Relaxed structures from a DFT study of pyrrole adsorbed on bare RuO2(110)

They can include metastable forms and reference structures, such as a clean host or a free molecule. Learned potentials proposed many of the starting structures, and made any amorphous part.

A slab (C4H5NO72Ru36, net moment 9.3 μB), relaxed in r2SCAN+rVV10 with the first 36 atoms held:
118
Lattice="11.253 0 0 -4.1649 10.4539 0 0 0 30" pbc="T T F"
O 0 0 5
O 8.683 1.742 5
O 6.114 3.484 5
O 3.544 5.227 5
O 0.975 6.969 5
O -1.594 8.711 5
O 2.367 0.725 6.229
Ru 4.341 0.871 6.229
Ru 9.967 0.871 6.229
O 6.316 1.017 6.229
O -0.202 2.467 6.229
Ru 1.772 2.613 6.229
Ru 7.398 2.613 6.229
O 3.747 2.759 6.229
O 8.481 4.21 6.229
Ru -0.797 4.356 6.229
Ru 4.829 4.356 6.229
O 1.177 4.501 6.229
O 5.911 5.952 6.229
Ru 2.26 6.098 6.229
Ru 7.886 6.098 6.229
O -1.392 6.244 6.229
O 3.342 7.694 6.229
Ru -0.31 7.84 6.229
Ru 5.316 7.84 6.229
O 7.29 7.986 6.229
O 0.773 9.436 6.229
Ru -2.879 9.582 6.229
Ru 2.747 9.582 6.229
O 4.721 9.728 6.229
O 0 0 7.457
O 8.683 1.742 7.457
O 6.114 3.484 7.457
O 3.544 5.227 7.457
O 0.975 6.969 7.457
O -1.594 8.711 7.457
O 4.356 0.878 8.1
O 1.775 2.632 8.107
O -0.793 4.368 8.116
O 7.891 6.103 8.105
O 5.323 7.848 8.101
O 2.754 9.59 8.102
Ru 5.634 0.007 9.33
Ru 3.062 1.752 9.322
Ru -2.067 5.232 9.348
Ru 6.605 6.973 9.325
Ru 4.038 8.717 9.33
Ru 0.006 0.006 9.405
O 1.98 0.154 9.36
O 6.713 1.607 9.399
Ru 8.688 1.752 9.411
O -0.592 1.893 9.364
O 4.147 3.345 9.39
Ru 0.481 3.491 9.351
Ru 6.118 3.498 9.417
O 8.094 3.639 9.377
O 1.571 5.088 9.394
Ru 3.552 5.233 9.406
O 5.525 5.38 9.366
O -0.995 6.834 9.397
Ru 0.979 6.98 9.399
O 2.957 7.123 9.37
O 7.69 8.569 9.388
Ru -1.588 8.723 9.413
O 0.382 8.871 9.362
O 5.118 10.314 9.384
O 4.342 0.873 10.569
O 1.787 2.582 10.553
O -0.835 4.352 10.602
O 7.879 6.087 10.572
O 5.318 7.842 10.576
O 2.752 9.582 10.576
O 0.014 0.012 11.33
O 8.704 1.766 11.337
O 3.608 5.259 11.327
O 1.004 7.065 11.309
O 6.16 3.533 11.383
O -1.587 8.777 11.365
O 1.198 4.572 12.306
Ru 4.366 0.893 12.426
Ru 1.791 2.681 12.433
Ru 7.905 6.127 12.426
Ru 5.346 7.862 12.426
Ru 2.77 9.607 12.428
O -0.142 2.48 12.477
Ru 2.283 6.143 12.473
O -1.409 6.305 12.532
Ru 10.002 0.9 12.631
O 6.339 1.013 12.619
O 3.775 2.772 12.563
Ru 4.878 4.327 12.623
Ru -0.732 4.399 12.561
Ru -0.346 7.891 12.602
O 7.295 7.998 12.63
O 4.731 9.731 12.62
O 2.398 0.806 12.667
Ru 7.458 2.634 12.701
O 8.545 4.268 12.734
O 5.921 5.976 12.697
O 3.381 7.721 12.656
O 0.799 9.463 12.65
Ru -2.875 9.643 12.692
O 0.005 0.063 13.814
O 8.761 1.765 13.812
O 6.167 3.439 13.796
O -1.631 8.773 13.787
O 1.048 6.849 13.879
O 3.181 5.132 13.983
N 1.466 3.441 14.55
C 0.051 3.664 14.693
C -0.288 4.989 14.764
H -0.589 2.811 14.876
C 2.162 4.794 14.851
C 0.942 5.848 14.877
H -1.261 5.337 15.084
H 1.778 2.719 15.196
H 0.949 6.355 15.85
H 2.569 4.691 15.862

A slab (C4H5NO72Ru36, net moment 10.1 μB), relaxed in r2SCAN+rVV10 with the first 36 atoms held:
118
Lattice="11.253 0 0 -4.1649 10.4539 0 0 0 30" pbc="T T F"
O 0 0 5
O 8.683 1.742 5
O 6.114 3.484 5
O 3.544 5.227 5
O 0.975 6.969 5
O -1.594 8.711 5
O 2.367 0.725 6.229
Ru 4.341 0.871 6.229
Ru 9.967 0.871 6.229
O 6.316 1.017 6.229
O -0.202 2.467 6.229
Ru 1.772 2.613 6.229
Ru 7.398 2.613 6.229
O 3.747 2.759 6.229
O 8.481 4.21 6.229
Ru -0.797 4.356 6.229
Ru 4.829 4.356 6.229
O 1.177 4.501 6.229
O 5.911 5.952 6.229
Ru 2.26 6.098 6.229
Ru 7.886 6.098 6.229
O -1.392 6.244 6.229
O 3.342 7.694 6.229
Ru -0.31 7.84 6.229
Ru 5.316 7.84 6.229
O 7.29 7.986 6.229
O 0.773 9.436 6.229
Ru -2.879 9.582 6.229
Ru 2.747 9.582 6.229
O 4.721 9.728 6.229
O 0 0 7.457
O 8.683 1.742 7.457
O 6.114 3.484 7.457
O 3.544 5.227 7.457
O 0.975 6.969 7.457
O -1.594 8.711 7.457
O 4.341 0.868 8.1
O 1.769 2.612 8.1
O -0.804 4.355 8.102
O 7.879 6.102 8.112
O 5.322 7.836 8.113
O 2.748 9.576 8.102
Ru 3.055 1.74 9.326
Ru 0.483 3.485 9.322
Ru 9.163 5.233 9.335
Ru 4.039 8.707 9.335
Ru 1.463 10.45 9.322
Ru 11.249 0 9.412
O 1.972 0.143 9.386
O 6.709 1.591 9.368
Ru 8.682 1.741 9.411
O -0.598 1.889 9.374
O 4.137 3.336 9.38
Ru 6.114 3.478 9.412
O 8.087 3.63 9.378
O 1.564 5.08 9.368
Ru 3.538 5.225 9.412
O 5.516 5.369 9.394
O -1 6.821 9.373
Ru 0.974 6.968 9.411
Ru 6.598 6.966 9.358
O 2.948 7.114 9.378
O 7.682 8.564 9.392
Ru -1.593 8.708 9.413
O 0.381 8.855 9.374
O 5.111 10.308 9.373
O 4.344 0.868 10.56
O 1.768 2.614 10.56
O -0.805 4.36 10.565
O 7.904 6.091 10.597
O 5.303 7.855 10.597
O 2.753 9.577 10.565
O 11.231 0.016 11.335
O 8.678 1.734 11.339
O 6.121 3.443 11.332
O 3.502 5.219 11.332
O 0.968 6.962 11.339
O -1.573 8.697 11.335
Ru 4.345 0.86 12.411
Ru 1.76 2.613 12.411
Ru -0.817 4.363 12.416
O 5.894 5.928 12.434
Ru 2.759 9.568 12.416
Ru 7.854 6.102 12.493
Ru 5.33 7.814 12.494
O 7.288 7.984 12.543
O 2.378 0.741 12.573
O 6.309 0.978 12.616
O -0.206 2.497 12.608
O 3.725 2.728 12.598
O 8.48 4.225 12.646
Ru 4.816 4.337 12.589
O 1.142 4.482 12.616
O 3.355 7.7 12.646
O 0.799 9.445 12.608
Ru -2.875 9.591 12.587
Ru 9.956 0.877 12.67
Ru 7.401 2.597 12.669
Ru 2.242 6.095 12.668
O -1.413 6.224 12.656
Ru -0.301 7.832 12.671
O 4.709 9.703 12.655
O 6.098 3.446 13.746
O 3.513 5.198 13.746
O 0.013 0.051 13.753
O 8.683 1.739 13.81
O 0.971 6.968 13.81
O -1.555 8.742 13.754
H 6.92 5.058 14.923
H 4.688 6.578 14.919
C 6.896 6.138 14.957
C 5.702 6.951 14.952
C 7.952 6.986 15.233
C 6.103 8.245 15.228
H -2.248 6.789 15.349
H 5.534 9.153 15.341
N 7.455 8.244 15.408
H -3.231 9.077 15.406

A slab (C4H5NO72Ru36, net moment 10.1 μB), relaxed in r2SCAN+rVV10 with the first 36 atoms held:
118
Lattice="11.253 0 0 -4.1649 10.4539 0 0 0 30" pbc="T T F"
O 0 0 5
O 8.683 1.742 5
O 6.114 3.484 5
O 3.544 5.227 5
O 0.975 6.969 5
O -1.594 8.711 5
O 2.367 0.725 6.229
Ru 4.341 0.871 6.229
Ru 9.967 0.871 6.229
O 6.316 1.017 6.229
O -0.202 2.467 6.229
Ru 1.772 2.613 6.229
Ru 7.398 2.613 6.229
O 3.747 2.759 6.229
O 8.481 4.21 6.229
Ru -0.797 4.356 6.229
Ru 4.829 4.356 6.229
O 1.177 4.501 6.229
O 5.911 5.952 6.229
Ru 2.26 6.098 6.229
Ru 7.886 6.098 6.229
O -1.392 6.244 6.229
O 3.342 7.694 6.229
Ru -0.31 7.84 6.229
Ru 5.316 7.84 6.229
O 7.29 7.986 6.229
O 0.773 9.436 6.229
Ru -2.879 9.582 6.229
Ru 2.747 9.582 6.229
O 4.721 9.728 6.229
O 0 0 7.457
O 8.683 1.742 7.457
O 6.114 3.484 7.457
O 3.544 5.227 7.457
O 0.975 6.969 7.457
O -1.594 8.711 7.457
O 4.339 0.869 8.1
O 1.766 2.612 8.102
O -0.804 4.359 8.112
O 7.892 6.093 8.112
O 5.318 7.834 8.102
O 2.746 9.58 8.1
Ru 3.053 1.743 9.322
Ru 0.48 3.49 9.335
Ru 6.609 6.964 9.335
Ru 4.033 8.708 9.322
Ru 1.46 10.451 9.326
O 1.972 0.147 9.374
O 6.707 1.594 9.38
Ru 8.684 1.736 9.412
O -0.596 1.888 9.378
O 4.134 3.337 9.368
Ru 6.108 3.483 9.412
O 8.086 3.627 9.394
O 1.57 5.079 9.373
Ru 3.544 5.225 9.411
Ru 9.168 5.224 9.358
O 5.518 5.372 9.378
O -1.001 6.822 9.392
Ru 0.977 6.965 9.413
O 2.951 7.113 9.374
O 7.681 8.565 9.373
Ru -1.599 8.712 9.413
O 0.377 8.854 9.386
O 5.115 10.303 9.368
Ru 7.087 10.453 9.411
O 4.338 0.872 10.56
O 1.764 2.617 10.565
O -0.779 4.349 10.597
O 7.873 6.113 10.597
O 5.323 7.835 10.565
O 2.749 9.58 10.56
O 8.692 1.7 11.332
O 6.072 3.477 11.332
O 3.538 5.22 11.339
O 0.998 6.955 11.335
O -1.617 8.728 11.335
O 7.084 10.446 11.339
Ru 4.33 0.87 12.411
Ru 1.753 2.621 12.416
O 8.464 4.186 12.434
Ru 5.33 7.826 12.416
Ru 2.75 9.572 12.411
Ru -0.828 4.36 12.494
Ru 7.9 6.072 12.494
O -1.395 6.241 12.543
O 2.364 0.754 12.608
O 6.295 0.986 12.598
O -0.203 2.483 12.646
Ru 7.386 2.595 12.589
O 3.713 2.739 12.616
O 5.925 5.957 12.646
O 3.369 7.703 12.608
Ru -0.305 7.848 12.586
O 0.783 9.453 12.573
O 4.715 9.69 12.616
Ru 9.971 0.855 12.669
Ru 4.812 4.353 12.668
O 1.157 4.482 12.656
Ru 2.269 6.089 12.671
O 7.279 7.961 12.656
Ru -2.892 9.589 12.67
O 8.668 1.703 13.746
O 6.084 3.456 13.746
O 3.541 5.225 13.81
O 1.016 7 13.754
O -1.581 8.762 13.753
O 7.088 10.451 13.81
H 9.485 3.312 14.919
H 7.26 4.842 14.923
C 9.466 4.392 14.955
C 8.276 5.211 14.954
C -0.726 5.234 15.229
C -2.569 6.502 15.23
H 0.326 5.032 15.343
H 8.119 7.413 15.344
N -1.217 6.494 15.407
H -0.644 7.323 15.404

A slab (C4H5NO72Ru36, net moment 4.6 μB), relaxed in rev-vdW-DF2 with the first 36 atoms held:
118
Lattice="11.316 0 0 -4.1882 10.5124 0 0 0 30.168" pbc="T T F"
O 0 0 5.028
O 8.732 1.752 5.028
O 6.148 3.503 5.028
O 3.564 5.256 5.028
O 0.981 7.008 5.028
O -1.603 8.76 5.028
O 2.38 0.729 6.264
Ru 4.365 0.876 6.264
Ru 10.023 0.876 6.264
O 6.351 1.023 6.264
O -0.203 2.481 6.264
Ru 1.782 2.628 6.264
Ru 7.439 2.628 6.264
O 3.768 2.775 6.264
O 8.528 4.234 6.264
Ru -0.802 4.38 6.264
Ru 4.856 4.38 6.264
O 1.184 4.526 6.264
O 5.944 5.985 6.264
Ru 2.273 6.132 6.264
Ru 7.93 6.132 6.264
O -1.4 6.279 6.264
O 3.361 7.737 6.264
Ru -0.312 7.884 6.264
Ru 5.346 7.884 6.264
O 7.331 8.031 6.264
O 0.777 9.489 6.264
Ru -2.895 9.636 6.264
Ru 2.762 9.636 6.264
O 4.747 9.783 6.264
O 0 0 7.499
O 8.732 1.752 7.499
O 6.148 3.503 7.499
O 3.564 5.256 7.499
O 0.981 7.008 7.499
O -1.603 8.76 7.499
O 4.383 0.885 8.158
O 1.784 2.643 8.162
O -0.796 4.393 8.17
O 7.941 6.144 8.163
O 5.356 7.897 8.16
O 2.773 9.649 8.161
Ru 0.01 0.006 9.449
Ru 5.669 0.008 9.379
O 1.991 0.149 9.407
Ru 3.081 1.763 9.37
O -0.6 1.898 9.418
O 4.174 3.374 9.44
Ru 0.487 3.508 9.392
O 8.135 3.658 9.421
O 1.587 5.123 9.441
Ru -2.08 5.264 9.392
Ru 3.573 5.265 9.441
O 5.552 5.409 9.406
O -0.991 6.878 9.447
Ru 0.989 7.019 9.439
Ru 6.643 7.017 9.376
O 2.971 7.158 9.414
O 7.745 8.626 9.442
Ru 4.063 8.77 9.382
O 0.386 8.913 9.405
O 5.155 10.384 9.446
O 6.754 1.629 9.451
Ru 8.735 1.765 9.454
Ru 6.153 3.523 9.46
Ru -1.591 8.772 9.456
O 4.367 0.88 10.604
O 1.798 2.603 10.588
O -0.827 4.384 10.634
O 7.927 6.127 10.607
O 5.35 7.89 10.613
O 2.769 9.636 10.612
O 0.046 0.017 11.376
O 8.737 1.808 11.383
O 6.193 3.578 11.428
O 3.642 5.297 11.372
O 1.013 7.116 11.362
O -1.572 8.833 11.411
O 1.231 4.619 12.365
Ru 4.4 0.92 12.49
O -0.147 2.498 12.516
Ru 1.805 2.725 12.496
Ru 2.319 6.197 12.525
Ru 7.961 6.176 12.487
Ru 5.386 7.93 12.491
Ru 2.798 9.682 12.49
O 6.371 1.044 12.627
O 3.786 2.795 12.587
Ru -0.711 4.435 12.615
O -1.401 6.337 12.577
O 7.354 8.052 12.629
O 4.772 9.812 12.603
O 2.431 0.834 12.698
Ru 10.064 0.923 12.652
Ru 7.506 2.675 12.72
Ru 4.893 4.381 12.678
O 5.975 6.043 12.713
O 3.412 7.789 12.651
Ru -0.32 7.94 12.657
O 0.82 9.544 12.677
Ru -2.876 9.715 12.712
O 8.606 4.321 12.75
O 0.026 0.063 13.828
O 8.798 1.803 13.825
O 6.169 3.496 13.788
O -1.595 8.815 13.784
O 1.079 6.907 13.944
O 3.206 5.193 14.065
N 1.475 3.474 14.602
C 0.05 3.697 14.731
C -0.287 5.032 14.803
H -0.592 2.84 14.938
C 2.171 4.834 14.916
C 0.949 5.887 14.937
H -1.263 5.382 15.142
H 1.784 2.745 15.256
H 2.572 4.722 15.939
H 0.946 6.394 15.92

A slab (C4H5NO72Ru36, net moment 7.1 μB), relaxed in vdW-DF2 with the first 36 atoms held:
118
Lattice="11.6063 0 0 -4.2956 10.7821 0 0 0 30.942" pbc="T T F"
O 0 0 5.157
O 8.956 1.797 5.157
O 6.306 3.593 5.157
O 3.655 5.391 5.157
O 1.006 7.188 5.157
O -1.644 8.985 5.157
O 2.441 0.748 6.425
Ru 4.477 0.898 6.425
Ru 10.28 0.898 6.425
O 6.514 1.049 6.425
O -0.208 2.545 6.425
Ru 1.828 2.695 6.425
Ru 7.63 2.695 6.425
O 3.865 2.846 6.425
O 8.747 4.342 6.425
Ru -0.822 4.493 6.425
Ru 4.981 4.493 6.425
O 1.214 4.642 6.425
O 6.097 6.139 6.425
Ru 2.331 6.29 6.425
Ru 8.134 6.29 6.425
O -1.436 6.44 6.425
O 3.447 7.936 6.425
Ru -0.32 8.086 6.425
Ru 5.483 8.086 6.425
O 7.519 8.237 6.425
O 0.797 9.732 6.425
Ru -2.969 9.883 6.425
Ru 2.833 9.883 6.425
O 4.869 10.034 6.425
O 0 0 7.691
O 8.956 1.797 7.691
O 6.306 3.593 7.691
O 3.655 5.391 7.691
O 1.006 7.188 7.691
O -1.644 8.985 7.691
O 4.488 0.904 8.371
O 1.834 2.702 8.373
O -0.816 4.499 8.372
O 8.136 6.301 8.368
O 5.489 8.096 8.37
O 2.84 9.891 8.371
Ru 5.81 0.003 9.624
Ru 3.154 1.802 9.626
Ru 0.51 3.591 9.629
Ru -2.146 5.396 9.619
Ru 6.811 7.195 9.623
Ru 4.163 8.992 9.627
Ru 0.007 0.005 9.7
O 2.041 0.15 9.665
O 6.926 1.658 9.688
Ru 8.961 1.804 9.699
O -0.613 1.946 9.662
O 4.275 3.453 9.682
Ru 6.309 3.604 9.697
O 8.342 3.747 9.662
O 1.627 5.248 9.684
Ru 3.663 5.397 9.688
O 5.695 5.545 9.657
O -1.023 7.046 9.683
Ru 1.009 7.196 9.689
O 3.044 7.341 9.666
O 7.936 8.844 9.689
Ru -1.635 8.991 9.7
O 0.394 9.139 9.658
O 5.283 10.642 9.684
O 4.478 0.896 10.889
O 1.832 2.662 10.894
O -0.847 4.49 10.875
O 8.13 6.291 10.888
O 5.483 8.088 10.896
O 2.836 9.881 10.898
O 0.026 0.03 11.681
O 8.979 1.826 11.679
O 6.35 3.628 11.703
O 3.718 5.426 11.666
O 1.016 7.264 11.671
O -1.621 9.038 11.711
O 1.231 4.706 12.721
Ru 4.503 0.921 12.812
Ru -0.787 4.538 12.807
Ru 8.142 6.322 12.813
Ru 5.503 8.114 12.816
Ru 2.853 9.906 12.821
O -0.165 2.612 12.943
Ru 1.859 2.78 12.852
O 3.898 2.86 12.919
Ru 2.351 6.326 12.855
O -1.437 6.467 12.919
Ru 10.312 0.939 13.021
O 6.52 1.043 12.982
O 8.793 4.41 13.024
Ru 5.041 4.467 12.993
O 6.104 6.175 13.015
O 3.476 7.965 12.979
Ru -0.357 8.126 13.006
O 7.516 8.245 12.985
O 0.827 9.753 13.022
O 4.875 10.038 12.976
O 2.491 0.833 13.052
Ru 7.676 2.717 13.058
Ru -2.956 9.94 13.063
O 0.024 0.062 14.188
O 9.001 1.832 14.185
O 6.35 3.581 14.165
O -1.669 9.016 14.171
O 3.403 5.36 14.378
O 1.127 6.959 14.374
N 1.799 3.57 15.109
C 2.476 4.987 15.344
C 0.422 3.739 15.48
C 1.202 5.989 15.459
H -0.187 2.855 15.608
C 0.03 5.028 15.558
H 2.264 2.846 15.658
H -0.968 5.348 15.822
H 2.967 4.904 16.318
H 1.298 6.569 16.382
